Relaxed crystal structures

Cs2ThO3 (P63/mcm), relaxed in r2SCAN+rVV10:
{"group": "P6_3/mcm", "cell": {"a": 6.897, "c": 6.704}, "sites": [["Th", "2b", 0, 0, 0], ["Cs", "4d", "1/3", "2/3", 0], ["O", "6g", 0.2414, 0, 0.25]]}

CsAuO (Cmcm), relaxed in r2SCAN+rVV10:
{"group": "Cmcm", "cell": {"a": 5.87, "b": 10.32, "c": 5.787}, "sites": [["Cs", "4c", 0, 0.3161, 0.25], ["Au", "4a", 0, 0, 0], ["O", "4c", 0, 0.8628, 0.25]]}

CsAuO2 (Pnma), relaxed in r2SCAN+rVV10:
{"group": "Pnma", "cell": {"a": 5.921, "b": 6.722, "c": 9.775}, "sites": [["Cs", "4c", 0.1749, 0.25, 0.5955], ["Au", "4c", 0.3923, 0.25, 0.2499], ["O", "8d", 0.1422, 0.0566, 0.291]]}

Cs2ThO3 (C2/m), relaxed in r2SCAN+rVV10:
{"group": "C2/m", "cell": {"a": 21.196, "b": 3.766, "c": 8.074, "beta": 123.2}, "sites": [["Cs", "2a", 0, 0, 0], ["Cs", "2c", 0, 0, 0.5], ["Cs", "4i", 0.3424, 0, 0.5164], ["Th", "4i", 0.3259, 0, -0.0131], ["O", "4i", 0.1828, 0, 0.2058], ["O", "4i", 0.8094, 0, 0.1552], ["O", "4i", 0.4455, 0, 0.1749]]}

Cs2Th2O5 (C2/m), relaxed in r2SCAN+rVV10:
{"group": "C2/m", "cell": {"a": 13.963, "b": 3.662, "c": 7.677, "beta": 95.59}, "sites": [["Cs", "4i", 0.1136, 0, 0.3676], ["Th", "4i", 0.1414, 0, -0.1104], ["O", "2a", 0, 0, 0], ["O", "4i", 0.3105, 0, -0.0827], ["O", "4i", 0.3802, 0, 0.2969]]}

Cs2ThO3 (Immm), relaxed in r2SCAN+rVV10:
{"group": "Immm", "cell": {"a": 3.604, "b": 4.582, "c": 16.295}, "sites": [["Cs", "4i", 0, 0, 0.3297], ["Th", "2b", 0, 0.5, 0.5], ["O", "2c", 0.5, 0.5, 0], ["O", "4i", 0, 0, 0.0964]]}

Cs4ThO4 (C2/m), relaxed in r2SCAN+rVV10:
{"group": "C2/m", "cell": {"a": 13.668, "b": 3.807, "c": 10.018, "beta": 120.56}, "sites": [["Th", "2a", 0, 0, 0], ["Cs", "4i", 0.7974, 0, 0.1982], ["Cs", "4i", 0.6019, 0, 0.3942], ["O", "4i", 0.1552, 0, 0.2447], ["O", "4i", 0.5741, 0, -0.0681]]}

Cs2ThO3 (Cmc21), relaxed in r2SCAN+rVV10:
{"group": "Cmc2_1", "cell": {"a": 11.665, "b": 7.631, "c": 6.642}, "sites": [["Cs", "8b", 0.3356, 0.1375, 0.24], ["Th", "4a", 0, 0.0961, 0.2748], ["O", "8b", 0.1219, 0.0211, 0.0121], ["O", "4a", 0, 0.3664, 0.3539]]}

Cs2ThO3 (P63/mcm), relaxed in r2SCAN+rVV10:
{"group": "P6_3/mcm", "cell": {"a": 6.608, "c": 13.856}, "sites": [["Th", "4d", "1/3", "2/3", 0], ["Cs", "2b", 0, 0, 0], ["Cs", "6g", 0.6835, 0, 0.25], ["O", "12k", 0.4122, 0, 0.0915]]}
